Relaxed point defects in CaSnGeO5 (C2/c)

Each is one defect in a periodic cell, named by the atoms that it adds and removes. Nearby atoms may have rearranged, and its site needn't be the most stable one. Unless it was free, the lattice is the bulk crystal's, which may come from another functional.

O in place of one Ca atom (Ca9Ge10O51Sn10, charge -4), loosely relaxed in r2SCAN:
80
Lattice="6.288 4.5484 -6.664 7.2892 4.5484 6.6601 10.1829 -4.5484 -0.0029" pbc="T T T"
O 15.013 0.112 -5.279
Ge 12.358 2.939 -5.03
O 8.95 3.875 -4.983
Ca 8.937 1.613 -4.924
O 11.201 1.948 -4.107
O 18.083 1.994 -3.91
O 13.07 3.981 -3.776
O 6.452 3.499 -3.549
Sn 11.636 0.034 -3.307
Sn 15.046 4.539 -3.328
Sn 8.227 4.589 -3.279
O 6.825 0.524 -2.812
O 13.544 0.613 -2.776
O 12.113 -1.902 -2.615
O 10.153 5.11 -2.616
O 8.789 2.662 -2.482
O 15.513 2.812 -2.293
Ca 14.595 -1.422 -2.087
Ca 10.995 3.077 -1.76
Ge 10.926 -2.872 -1.709
O 4.153 0.878 -1.674
Ge 7.536 1.698 -1.691
Ca 17.802 3.084 -1.729
O 14.26 5.35 -1.679
Ca 7.483 -1.531 -1.612
O 10.927 0.802 -1.63
O 17.613 0.817 -1.644
Ge 14.334 1.698 -1.635
Ge 11.035 6.301 -1.463
O 9.742 -1.773 -1.03
O 13.178 2.645 -0.679
O 6.386 2.656 -0.74
O 19.851 2.659 -0.727
O 1.464 0.543 -0.56
O 15.008 0.495 -0.517
O 8.211 0.564 -0.495
O 11.621 4.899 -0.483
O 18.466 5.049 -0.544
O 12.129 7.48 -0.334
Sn 10.138 -0.022 0.01
Sn 16.965 0.032 0.011
Sn 3.395 0.09 -0.003
Sn 13.586 4.617 0.041
Sn 20.687 4.522 0.123
O 7.014 -2.498 0.488
O 12.084 -0.528 0.512
O 8.73 4.068 0.539
O 15.542 4.099 0.544
O 5.307 -0.379 0.595
O 10.61 1.917 0.8
O 17.396 1.925 0.839
O 3.821 1.937 0.859
O 14.118 6.459 0.868
Ge 12.843 7.592 1.543
Ca 12.849 1.545 1.577
Ca 9.481 6.129 1.605
Ge 12.822 -1.61 1.701
O 9.418 -0.763 1.666
Ca 6.036 1.564 1.732
Ge 9.459 2.926 1.683
Ge 16.251 2.962 1.693
O 6.061 3.82 1.653
O 12.912 3.777 1.71
O 19.589 3.833 1.656
O 11.695 6.451 2.424
O 8.286 1.932 2.561
O 15.094 1.94 2.566
O 13.554 -0.377 2.763
O 10.196 4.063 2.826
O 16.965 4.099 2.844
Sn 15.515 -0.001 3.323
Sn 12.147 4.607 3.321
O 17.493 0.511 3.813
O 10.69 0.641 3.8
O 5.646 2.556 3.841
O 12.569 2.726 4.167
O 14.88 0.743 5.016
Ge 11.442 1.667 5.046
Ca 7.89 3.033 5.088
O 10.278 2.702 5.92

O in place of one Ca atom (Ca9Ge10O51Sn10, charge -1, atomic moments summing to 0.9 μB), loosely relaxed in r2SCAN:
80
Lattice="6.288 4.5484 -6.664 7.2892 4.5484 6.6601 10.1829 -4.5484 -0.0029" pbc="T T T"
O 13.427 1.979 -6.089
Ca 8.959 1.544 -4.979
Ge 12.365 2.892 -5.038
O 8.852 3.808 -5.023
O 11.198 1.885 -4.178
O 18.111 1.985 -3.895
O 13.096 3.95 -3.812
O 6.224 3.806 -3.613
Sn 11.678 0.005 -3.377
Sn 8.152 4.556 -3.34
Sn 14.968 4.541 -3.204
O 6.788 0.492 -2.812
O 13.599 0.563 -2.834
O 10.174 5.007 -2.81
O 12.122 -1.906 -2.622
O 8.68 2.631 -2.552
O 15.478 2.799 -2.285
Ca 14.449 -1.506 -1.896
Ge 10.941 -2.879 -1.721
O 4.121 0.781 -1.672
O 10.979 0.816 -1.719
Ge 7.518 1.629 -1.667
Ca 17.738 3.01 -1.697
Ge 10.886 6.171 -1.677
O 17.681 0.753 -1.641
Ge 14.304 1.654 -1.648
Ca 10.876 3.04 -1.635
O 14.195 5.417 -1.623
O 9.734 -1.77 -1.076
O 19.922 2.644 -0.804
O 6.361 2.604 -0.749
O 13.121 2.637 -0.743
O 8.252 0.506 -0.493
O 14.997 0.5 -0.482
O 1.471 0.599 -0.513
O 18.423 5.02 -0.546
O 11.592 5.081 -0.457
Sn 10.207 -0.037 -0.13
Sn 3.383 0.031 0.002
Sn 6.787 4.522 0.005
Sn 13.564 4.547 0.038
Sn 20.45 4.564 -0.016
O 22.374 3.793 0.308
O 12.061 -0.581 0.519
O 8.763 3.955 0.464
O 15.524 4.047 0.511
O 5.317 -0.457 0.562
O 10.616 1.811 0.774
O 3.837 1.898 0.817
O 17.433 1.884 0.786
O 14.031 6.412 0.874
O 9.413 -0.884 1.648
Ca 12.898 1.497 1.56
Ge 16.278 2.917 1.645
O 19.759 3.776 1.647
Ca 9.52 6.045 1.563
O 9.59 -2.235 1.674
Ge 12.855 -1.656 1.682
Ca 6.032 1.508 1.718
Ge 9.454 2.833 1.654
O 6.128 3.748 1.676
O 12.839 3.736 1.681
Ge 12.839 7.459 1.694
O 8.299 1.736 2.42
O 15.121 1.916 2.533
O 11.667 6.395 2.517
O 13.612 -0.441 2.732
O 10.168 3.965 2.807
O 17.025 4.058 2.764
Sn 15.554 0.003 3.299
Sn 12.109 4.508 3.339
O 10.641 0.543 3.799
O 17.502 0.474 3.85
O 5.743 2.609 4.06
O 12.545 2.628 4.139
O 14.826 0.75 4.954
Ge 11.376 1.626 5.013
Ca 14.765 2.995 5.005
Ca 7.794 3.113 5.341
O 10.239 2.638 5.926

O in place of one Ca atom (Ca9Ge10O51Sn10, charge -3, atomic moments summing to 0.9 μB), loosely relaxed in r2SCAN:
80
Lattice="6.288 4.5484 -6.664 7.2892 4.5484 6.6601 10.1829 -4.5484 -0.0029" pbc="T T T"
O 15.021 0.056 -5.541
Ge 12.344 2.962 -4.999
O 8.928 3.86 -4.99
Ca 8.966 1.591 -4.909
O 11.204 1.945 -4.088
O 18.073 1.992 -3.925
O 13.065 4.006 -3.759
O 6.363 3.617 -3.588
Sn 11.641 0.036 -3.287
Sn 15.042 4.54 -3.326
Sn 8.193 4.589 -3.305
O 6.821 0.529 -2.809
O 13.574 0.607 -2.813
O 10.142 5.096 -2.666
O 12.122 -1.894 -2.595
O 8.745 2.668 -2.505
O 15.506 2.806 -2.302
Ca 14.557 -1.443 -2.016
Ca 17.77 3.065 -1.754
Ge 10.924 -2.866 -1.699
O 4.158 0.854 -1.669
Ge 7.533 1.686 -1.672
Ca 10.949 3.072 -1.69
O 14.294 5.361 -1.665
Ca 7.501 -1.519 -1.606
O 10.929 0.806 -1.618
O 17.636 0.806 -1.642
Ge 14.33 1.693 -1.64
Ge 10.975 6.269 -1.546
O 9.747 -1.767 -1.016
O 19.886 2.686 -0.753
O 6.383 2.66 -0.74
O 13.165 2.65 -0.7
O 1.465 0.536 -0.567
O 18.454 5.043 -0.555
O 15.01 0.503 -0.512
O 8.216 0.561 -0.483
O 11.649 4.982 -0.502
O 12.247 7.523 -0.251
Sn 10.147 -0.024 0.025
Sn 16.972 0.031 0.013
Sn 3.391 0.087 0.004
Sn 13.615 4.599 0.034
Sn 20.48 4.587 0.063
O 6.999 -2.487 0.518
O 12.094 -0.513 0.524
O 8.745 4.069 0.537
O 15.565 4.073 0.532
O 5.298 -0.37 0.614
O 3.818 1.943 0.844
O 10.609 1.925 0.79
O 17.417 1.917 0.837
O 14.146 6.387 0.948
Ca 12.854 1.544 1.592
Ge 12.865 7.518 1.559
Ge 12.827 -1.608 1.702
O 9.411 -0.77 1.671
Ca 6.039 1.57 1.734
Ge 9.462 2.925 1.688
Ge 16.266 2.948 1.693
O 6.066 3.817 1.66
O 12.882 3.779 1.689
O 19.613 3.83 1.676
Ca 9.465 6.118 1.668
O 11.681 6.457 2.447
O 8.288 1.936 2.569
O 15.095 1.939 2.56
O 13.565 -0.399 2.789
O 10.193 4.049 2.849
O 16.982 4.08 2.849
Sn 15.525 0.016 3.322
Sn 12.152 4.596 3.323
O 17.501 0.537 3.796
O 10.698 0.625 3.797
O 5.686 2.577 3.899
O 12.584 2.709 4.158
O 14.893 0.749 5.022
Ge 11.433 1.673 5.024
Ca 7.945 3.047 5.033
O 10.288 2.692 5.924

O in place of one Ge atom (Ca10Ge9O51Sn10, charge +2), loosely relaxed in r2SCAN:
80
Lattice="6.288 4.5484 -6.664 7.2892 4.5484 6.6601 10.1829 -4.5484 -0.0029" pbc="T T T"
O 13.53 1.906 -5.873
Ca 15.707 1.473 -5.003
Ge 12.352 2.912 -5.032
O 9.009 3.768 -5.037
O 17.913 1.891 -4.168
O 11.199 1.92 -4.122
O 6.27 3.985 -3.859
O 12.985 4.077 -3.846
Sn 8.209 4.554 -3.41
Sn 11.596 0.03 -3.288
O 13.662 0.588 -2.865
O 10.13 5.162 -2.893
O 6.818 0.513 -2.834
O 12.052 -1.881 -2.526
O 15.178 2.545 -2.504
O 8.685 2.716 -2.521
Ca 10.974 3.08 -1.959
O 17.58 0.824 -1.772
Ge 10.867 -2.893 -1.67
O 4.162 0.829 -1.695
Ge 7.553 1.646 -1.687
O 14.305 1.775 -1.71
O 14.303 5.351 -1.692
Ge 10.906 6.212 -1.699
O 10.894 0.825 -1.638
Ca 17.672 3.058 -1.568
Ca 7.428 -1.483 -1.546
Ca 14.253 -1.46 -1.451
O 13.301 2.517 -1.054
O 9.716 -1.892 -0.776
O 19.942 2.64 -0.754
O 6.428 2.666 -0.737
O 11.692 4.993 -0.669
O 1.43 0.517 -0.539
O 8.243 0.552 -0.47
O 18.397 5.095 -0.439
Sn 3.397 0.001 -0.062
Sn 7.02 4.537 -0.067
Sn 10.186 -0.005 0.027
Sn 20.372 4.537 0.038
Sn 13.624 4.589 -0.015
O 5.378 -0.548 0.407
O 15.135 0.075 0.403
O 15.551 3.932 0.406
O 22.354 3.988 0.414
O 12.154 -0.555 0.458
O 8.85 4.076 0.563
O 14.068 6.451 0.749
O 3.816 1.897 0.775
O 17.442 1.866 0.793
O 10.677 1.83 0.892
O 15.94 -0.65 1.503
Ca 16.348 6.057 1.481
Ca 6.023 1.5 1.562
O 12.862 3.723 1.576
Ge 12.863 7.425 1.619
Ge 12.827 -1.662 1.675
O 9.433 -0.807 1.711
Ca 12.905 1.47 1.67
Ge 9.535 2.889 1.699
Ge 16.244 2.874 1.655
O 19.826 3.826 1.801
Ca 9.441 6.092 1.874
O 11.707 6.358 2.415
O 8.234 1.964 2.484
O 15.089 1.937 2.609
O 17.004 4.054 2.731
O 13.519 -0.545 2.875
O 10.192 3.989 2.91
Sn 8.649 0.079 3.274
Sn 12.167 4.535 3.297
Sn 15.446 0.052 3.407
O 17.442 0.55 3.769
O 10.624 0.433 3.897
O 5.761 2.687 4.032
O 12.549 2.602 4.051
O 14.734 0.82 5.045
Ge 11.399 1.618 4.977
Ca 7.992 3.062 5.004
O 10.244 2.642 5.845

O in place of one Ge atom (Ca10Ge9O51Sn10, charge -2), loosely relaxed in r2SCAN:
80
Lattice="6.288 4.5484 -6.664 7.2892 4.5484 6.6601 10.1829 -4.5484 -0.0029" pbc="T T T"
O 13.502 1.894 -5.873
Ca 9.02 1.556 -4.974
Ge 12.343 2.923 -5.023
O 8.988 3.809 -4.993
Ca 15.389 1.381 -4.43
O 11.223 1.942 -4.07
O 17.942 1.896 -4.026
O 13.053 4.128 -3.934
O 6.314 3.882 -3.736
Sn 11.779 -0.008 -3.358
O 13.753 0.234 -3.257
Sn 8.244 4.547 -3.298
O 6.824 0.526 -2.88
O 10.194 5.042 -2.792
O 12.091 -1.95 -2.59
O 8.711 2.629 -2.54
O 15.228 2.763 -2.349
O 13.937 2.164 -2.023
Ge 10.91 -2.875 -1.661
O 4.143 0.829 -1.706
Ge 7.518 1.635 -1.683
Ca 10.973 2.988 -1.705
O 14.273 5.398 -1.691
Ca 14.292 -1.3 -1.628
O 11.054 0.731 -1.641
O 17.613 0.751 -1.649
Ge 10.898 6.186 -1.638
Ca 17.544 3.007 -1.402
O 9.7 -1.845 -0.91
O 19.877 2.651 -0.836
O 13.22 2.791 -0.833
O 6.365 2.591 -0.749
O 1.45 0.524 -0.522
O 8.235 0.516 -0.498
O 11.628 5.08 -0.465
O 18.396 5.137 -0.462
O 14.921 0.357 -0.177
Sn 10.189 -0.059 -0.002
Sn 3.398 0.023 -0.042
Sn 16.853 -0.003 0.04
Sn 20.35 4.532 0.006
Sn 13.624 4.643 0.02
O 12.113 -0.696 0.427
O 5.348 -0.564 0.414
O 8.741 4.043 0.47
O 15.592 4.077 0.525
O 22.298 4.069 0.576
O 10.649 1.875 0.701
O 17.385 1.907 0.806
O 14.063 6.508 0.783
O 3.842 1.843 0.876
Ca 13.286 1.369 1.064
Ca 6.129 1.513 1.494
O 19.41 3.699 1.522
Ge 9.504 2.9 1.582
O 12.914 3.696 1.622
Ge 12.82 -1.699 1.704
O 9.463 -0.851 1.698
Ge 16.29 2.956 1.729
Ca 9.393 6.03 1.74
Ge 12.841 7.439 1.674
O 6.272 3.705 1.809
O 11.673 6.329 2.386
O 8.341 1.904 2.483
O 15.134 1.931 2.6
O 13.601 -0.486 2.727
O 10.188 3.957 2.835
O 17.007 4.087 2.878
Sn 15.524 -0.014 3.335
Sn 8.71 0.059 3.303
Sn 12.148 4.512 3.292
O 17.481 0.555 3.828
O 10.654 0.44 3.925
O 5.781 2.674 4.207
O 12.572 2.691 4.187
Ca 8.054 3.084 4.895
O 14.774 0.749 4.997
Ge 11.4 1.65 4.983
Ca 14.785 3.001 4.977
O 10.224 2.668 5.848

O in place of one Ge atom (Ca10Ge9O51Sn10, charge -4), loosely relaxed in r2SCAN:
80
Lattice="6.288 4.5484 -6.664 7.2892 4.5484 6.6601 10.1829 -4.5484 -0.0029" pbc="T T T"
O 13.54 1.839 -5.855
Ge 12.35 2.892 -5.054
Ca 9.008 1.522 -4.97
O 9.008 3.794 -4.997
O 11.192 1.865 -4.211
O 13.175 4.196 -4.23
Ca 15.326 1.456 -4.114
O 18.076 1.911 -3.981
O 6.327 3.954 -3.807
Sn 11.769 0.016 -3.334
Sn 8.281 4.539 -3.312
Sn 14.994 4.47 -3.245
O 13.708 0.261 -3.096
O 6.84 0.506 -2.875
O 10.214 4.965 -2.709
O 12.072 -1.973 -2.623
O 8.688 2.598 -2.599
O 15.601 2.799 -2.415
O 12.869 3.073 -2.184
Ge 10.922 -2.89 -1.663
O 17.674 0.715 -1.653
O 4.13 0.838 -1.697
Ge 7.52 1.63 -1.696
Ca 14.247 -1.318 -1.606
O 10.94 0.707 -1.637
Ca 17.592 3.033 -1.619
O 14.262 5.407 -1.627
Ge 10.911 6.171 -1.624
Ca 10.816 2.972 -1.441
O 9.689 -1.854 -0.959
O 19.874 2.657 -0.869
O 6.351 2.611 -0.813
O 13.043 2.753 -0.745
O 8.203 0.543 -0.468
O 1.478 0.576 -0.464
O 18.394 5.127 -0.482
O 11.584 5.219 -0.291
O 14.94 0.336 -0.184
Sn 10.178 -0.098 0.026
Sn 3.422 0.01 -0.036
Sn 16.873 0.004 0.016
Sn 20.355 4.532 -0.01
Sn 13.592 4.557 0.023
O 5.34 -0.634 0.347
O 12.156 -0.761 0.356
O 8.761 3.909 0.443
O 22.315 3.897 0.403
O 15.58 4.063 0.553
O 10.653 1.818 0.781
O 17.452 1.877 0.803
O 14.078 6.45 0.833
O 3.922 1.812 0.896
Ca 13.297 1.351 1.004
Ca 6.26 1.506 1.38
Ca 9.541 6.018 1.54
O 19.5 3.696 1.55
Ge 12.884 -1.707 1.665
O 9.516 -0.865 1.698
Ge 9.495 2.83 1.67
Ge 16.336 2.93 1.691
O 12.939 3.679 1.695
Ge 12.86 7.441 1.659
O 6.315 3.706 1.787
O 11.714 6.391 2.488
O 8.351 1.857 2.579
O 15.186 1.905 2.579
O 13.634 -0.455 2.662
O 10.212 4.021 2.776
O 17.027 4.057 2.856
Sn 15.55 -0.037 3.318
Sn 12.152 4.524 3.313
O 10.693 0.611 3.816
O 17.471 0.455 3.931
O 5.761 2.633 4.155
O 12.596 2.753 4.267
Ca 14.809 2.992 4.945
O 14.745 0.737 4.958
Ge 11.4 1.684 4.991
Ca 7.925 3.058 5.141
O 10.201 2.681 5.86

O in place of one Ge atom (Ca10Ge9O51Sn10, charge +1, atomic moments summing to 0.9 μB), loosely relaxed in r2SCAN:
80
Lattice="6.288 4.5484 -6.664 7.2892 4.5484 6.6601 10.1829 -4.5484 -0.0029" pbc="T T T"
O 13.513 1.894 -5.851
O 8.998 3.759 -5.051
Ge 12.335 2.916 -5.03
Ca 15.47 1.42 -4.539
O 17.891 1.863 -4.165
O 11.205 1.917 -4.105
O 12.995 4.081 -3.859
O 6.301 3.892 -3.769
Sn 8.238 4.546 -3.406
Sn 11.653 -0.003 -3.306
O 13.686 0.364 -3.02
O 10.165 5.126 -2.911
O 6.83 0.532 -2.841
O 12.062 -1.937 -2.562
O 8.725 2.719 -2.493
O 15.274 2.684 -2.402
Ca 11.032 3.041 -1.914
O 17.605 0.831 -1.77
Ge 10.849 -2.901 -1.695
O 4.181 0.833 -1.695
Ge 7.568 1.654 -1.688
O 14.311 5.383 -1.703
Ge 10.911 6.206 -1.725
Ca 7.436 -1.486 -1.55
O 10.951 0.791 -1.639
Ca 14.25 -1.442 -1.507
O 14.417 1.923 -1.526
Ca 17.606 3.082 -1.514
O 9.691 -1.847 -0.899
O 13.337 2.647 -0.943
O 19.94 2.66 -0.833
O 6.436 2.666 -0.737
O 11.693 5.022 -0.657
O 1.433 0.5 -0.59
O 8.241 0.557 -0.465
O 18.392 5.132 -0.466
Sn 3.383 0.01 -0.071
Sn 7.005 4.541 -0.073
Sn 10.18 -0.045 0.009
Sn 20.363 4.533 0.028
Sn 13.639 4.594 -0.026
O 12.139 -0.586 0.441
O 5.367 -0.548 0.406
O 15.124 0.066 0.389
O 15.584 3.983 0.44
O 22.326 4.056 0.539
O 8.834 4.074 0.572
O 14.066 6.47 0.734
O 10.672 1.828 0.844
O 3.802 1.881 0.794
O 17.416 1.862 0.786
O 15.927 -0.661 1.491
Ca 6.025 1.496 1.548
Ca 16.371 6.05 1.489
Ca 12.941 1.487 1.554
O 12.867 3.753 1.586
Ge 12.872 7.42 1.638
Ge 12.794 -1.678 1.675
O 9.427 -0.844 1.702
Ge 9.54 2.875 1.683
Ge 16.256 2.895 1.678
O 19.603 3.748 1.657
Ca 9.423 6.063 1.868
O 11.692 6.356 2.406
O 8.24 1.95 2.464
O 15.08 1.937 2.591
O 13.504 -0.525 2.834
O 16.997 4.055 2.78
O 10.197 3.959 2.911
Sn 8.668 0.068 3.28
Sn 12.173 4.542 3.295
Sn 15.425 0.049 3.388
O 17.424 0.535 3.743
O 10.644 0.476 3.85
O 5.763 2.687 4.009
O 12.576 2.629 4.054
Ge 11.407 1.646 4.947
Ca 8.019 3.069 4.949
O 14.747 0.812 5.043
O 10.247 2.661 5.821

O in place of one Ge atom (Ca10Ge9O51Sn10, charge -1, atomic moments summing to 0.9 μB), loosely relaxed in r2SCAN:
80
Lattice="6.288 4.5484 -6.664 7.2892 4.5484 6.6601 10.1829 -4.5484 -0.0029" pbc="T T T"
O 13.521 1.894 -5.853
Ca 9.024 1.561 -5.004
Ge 12.35 2.933 -5.023
O 8.987 3.808 -4.992
Ca 15.501 1.426 -4.538
O 17.933 1.881 -4.064
O 11.237 1.95 -4.054
O 13.066 4.168 -3.981
O 6.297 3.895 -3.731
Sn 11.673 0.003 -3.327
Sn 8.238 4.545 -3.302
O 13.721 0.315 -3.148
O 6.824 0.5 -2.874
O 10.179 5.059 -2.784
O 12.088 -1.91 -2.559
O 8.701 2.626 -2.549
O 15.129 2.695 -2.398
O 13.762 2.321 -2.158
Ge 10.907 -2.873 -1.653
O 4.141 0.799 -1.714
O 17.621 0.768 -1.657
Ge 7.516 1.625 -1.689
Ca 10.901 3.016 -1.655
O 14.254 5.376 -1.698
Ca 14.301 -1.38 -1.557
O 11.02 0.761 -1.627
Ge 10.902 6.192 -1.632
Ca 17.561 3.008 -1.387
O 9.702 -1.846 -0.886
O 13.28 2.692 -0.855
O 6.369 2.593 -0.761
O 19.896 2.652 -0.79
O 1.448 0.516 -0.529
O 8.234 0.522 -0.487
O 11.639 5.056 -0.487
O 18.416 5.119 -0.428
O 14.922 0.372 -0.236
Sn 10.187 -0.05 0.013
Sn 3.396 0.005 -0.045
Sn 16.855 0.007 0.021
Sn 20.379 4.538 0.006
Sn 13.623 4.626 0.011
O 12.112 -0.684 0.432
O 5.347 -0.586 0.392
O 8.744 4.043 0.456
O 15.587 4.065 0.497
O 22.32 4.082 0.599
O 10.653 1.877 0.714
O 3.84 1.842 0.846
O 17.405 1.923 0.807
O 14.067 6.488 0.78
Ca 13.29 1.338 1.095
Ca 6.133 1.525 1.471
Ge 9.504 2.909 1.582
O 12.914 3.666 1.598
O 19.58 3.739 1.63
Ge 12.826 -1.705 1.693
O 9.483 -0.84 1.713
Ge 16.265 2.943 1.707
Ge 12.862 7.427 1.675
O 6.254 3.72 1.786
Ca 9.39 6.032 1.774
O 11.688 6.335 2.408
O 8.35 1.923 2.504
O 15.125 1.921 2.589
O 13.607 -0.506 2.731
O 10.195 3.974 2.821
O 16.988 4.089 2.841
Sn 15.535 -0.014 3.333
Sn 8.713 0.069 3.3
Sn 12.156 4.487 3.283
O 17.497 0.571 3.81
O 10.648 0.403 3.967
O 5.785 2.681 4.214
O 12.566 2.655 4.17
Ca 8.061 3.076 4.879
O 14.792 0.753 4.997
Ge 11.408 1.626 5.004
Ca 14.759 3.002 5.025
O 10.225 2.641 5.86

O in place of one Ge atom (Ca10Ge9O51Sn10, charge -3, atomic moments summing to 0.9 μB), loosely relaxed in r2SCAN:
80
Lattice="6.288 4.5484 -6.664 7.2892 4.5484 6.6601 10.1829 -4.5484 -0.0029" pbc="T T T"
O 13.524 1.877 -5.864
Ca 9 1.54 -4.984
Ge 12.351 2.916 -5.032
O 8.996 3.806 -5.007
Ca 15.374 1.463 -4.175
O 11.181 1.9 -4.183
O 13.127 4.156 -4.055
O 18.029 1.892 -4.022
O 6.31 3.922 -3.766
Sn 11.71 0.026 -3.333
Sn 8.266 4.537 -3.314
Sn 15.076 4.497 -3.29
O 13.64 0.414 -3.001
O 6.838 0.523 -2.891
O 10.211 4.989 -2.738
O 12.081 -1.927 -2.593
O 8.68 2.612 -2.58
O 15.627 2.815 -2.45
O 12.994 2.488 -2.126
Ge 10.923 -2.891 -1.675
O 10.865 0.72 -1.66
O 4.141 0.851 -1.709
Ge 7.494 1.644 -1.691
O 14.225 5.344 -1.682
O 17.673 0.719 -1.648
Ca 17.606 3.017 -1.594
Ge 10.923 6.169 -1.629
Ca 14.219 -1.286 -1.527
Ca 10.791 2.969 -1.487
O 9.695 -1.858 -0.96
O 6.33 2.625 -0.798
O 19.917 2.633 -0.8
O 13.024 2.691 -0.736
O 1.481 0.538 -0.518
O 8.178 0.559 -0.456
O 18.413 5.105 -0.494
O 11.62 5.113 -0.39
O 14.921 0.384 -0.146
Sn 10.166 -0.089 0.007
Sn 3.424 0.016 -0.049
Sn 16.858 0.013 0.021
Sn 20.376 4.542 0.002
Sn 13.619 4.581 0.021
O 12.145 -0.726 0.376
O 5.357 -0.585 0.382
O 8.76 3.935 0.445
O 22.324 4.012 0.494
O 15.572 4.065 0.531
O 10.648 1.829 0.757
O 17.442 1.896 0.794
O 14.075 6.475 0.78
O 3.902 1.835 0.864
Ca 13.264 1.344 1.135
Ca 6.251 1.492 1.426
Ge 9.503 2.85 1.649
O 19.558 3.727 1.596
Ca 9.495 6.036 1.587
Ge 12.871 7.45 1.646
Ge 12.865 -1.71 1.668
O 9.475 -0.866 1.656
Ge 16.306 2.926 1.682
O 12.931 3.674 1.652
O 6.301 3.698 1.787
O 11.708 6.366 2.41
O 8.367 1.873 2.583
O 15.167 1.905 2.581
O 13.624 -0.495 2.707
O 10.212 4.009 2.795
O 17.011 4.068 2.822
Sn 15.554 -0.033 3.324
Sn 12.16 4.536 3.296
O 10.738 0.638 3.774
O 17.494 0.493 3.862
O 5.783 2.648 4.182
O 12.619 2.762 4.248
Ca 8.038 3.03 4.95
O 14.761 0.741 4.966
Ge 11.442 1.681 4.983
Ca 14.796 3.003 5.007
O 10.239 2.664 5.86

O in place of one Sn atom (Ca10Ge10O51Sn9, charge -2), loosely relaxed in r2SCAN:
80
Lattice="6.288 4.5484 -6.664 7.2892 4.5484 6.6601 10.1829 -4.5484 -0.0029" pbc="T T T"
O 13.493 1.863 -5.911
Ge 12.357 2.883 -5.01
O 9.169 3.964 -4.786
Ca 15.742 1.4 -4.67
Ca 8.745 1.623 -4.613
O 11.138 1.879 -4.208
O 17.786 2.174 -4.196
O 13.068 3.983 -3.827
O 9.152 4.923 -3.775
O 5.82 3.807 -3.63
Sn 11.62 0.035 -3.35
Sn 14.999 4.547 -3.335
O 10.579 4.938 -3.067
O 6.763 0.534 -2.873
O 13.556 0.671 -2.916
O 12.105 -1.883 -2.559
O 8.767 2.449 -2.496
O 15.442 2.69 -2.486
Ca 17.809 2.906 -1.984
Ca 14.504 -1.43 -1.926
Ge 10.967 6.197 -1.756
O 4.135 0.849 -1.706
O 17.651 0.798 -1.689
Ge 7.515 1.625 -1.653
O 14.315 5.344 -1.65
Ge 10.955 -2.886 -1.645
O 10.958 0.763 -1.638
Ge 14.266 1.672 -1.632
Ca 10.721 3.009 -1.535
O 19.947 2.618 -0.927
O 9.75 -1.907 -0.828
O 6.367 2.58 -0.695
O 13.123 2.666 -0.729
O 11.636 5.048 -0.609
O 18.41 4.962 -0.597
O 8.179 0.436 -0.486
O 1.498 0.518 -0.485
O 14.935 0.493 -0.5
Sn 16.999 0.035 -0.078
Sn 10.152 -0.042 0.004
Sn 3.472 0.076 -0.018
Sn 20.354 4.508 -0.046
Sn 13.568 4.571 0.018
O 12.138 -0.46 0.439
O 22.305 3.956 0.392
O 5.394 -0.512 0.471
O 8.811 4.045 0.556
O 15.489 4.142 0.62
O 3.836 1.937 0.789
O 10.581 1.876 0.788
O 13.964 6.475 0.815
O 17.383 1.921 0.888
Ge 12.792 -1.623 1.617
Ca 12.856 1.491 1.597
Ca 6.079 1.557 1.6
O 12.777 3.733 1.642
O 6.129 3.829 1.631
O 9.367 -0.813 1.653
Ge 9.442 2.87 1.714
Ge 16.231 2.96 1.695
O 19.663 3.749 1.658
Ge 12.679 7.386 1.664
Ca 9.273 6.028 1.847
O 11.511 6.212 2.318
O 8.229 1.864 2.512
O 15.051 1.947 2.563
O 13.602 -0.523 2.781
O 16.947 4.032 2.916
O 10.119 3.86 3.02
Sn 15.547 0.035 3.277
Sn 12.099 4.496 3.326
O 17.537 0.546 3.822
O 10.635 0.66 3.771
O 5.837 2.678 4.062
O 12.556 2.666 4.219
O 14.819 0.757 4.964
Ca 8.032 3.049 5.036
Ca 14.79 3.008 5.017
Ge 11.366 1.64 5.054
O 10.274 2.679 6.028
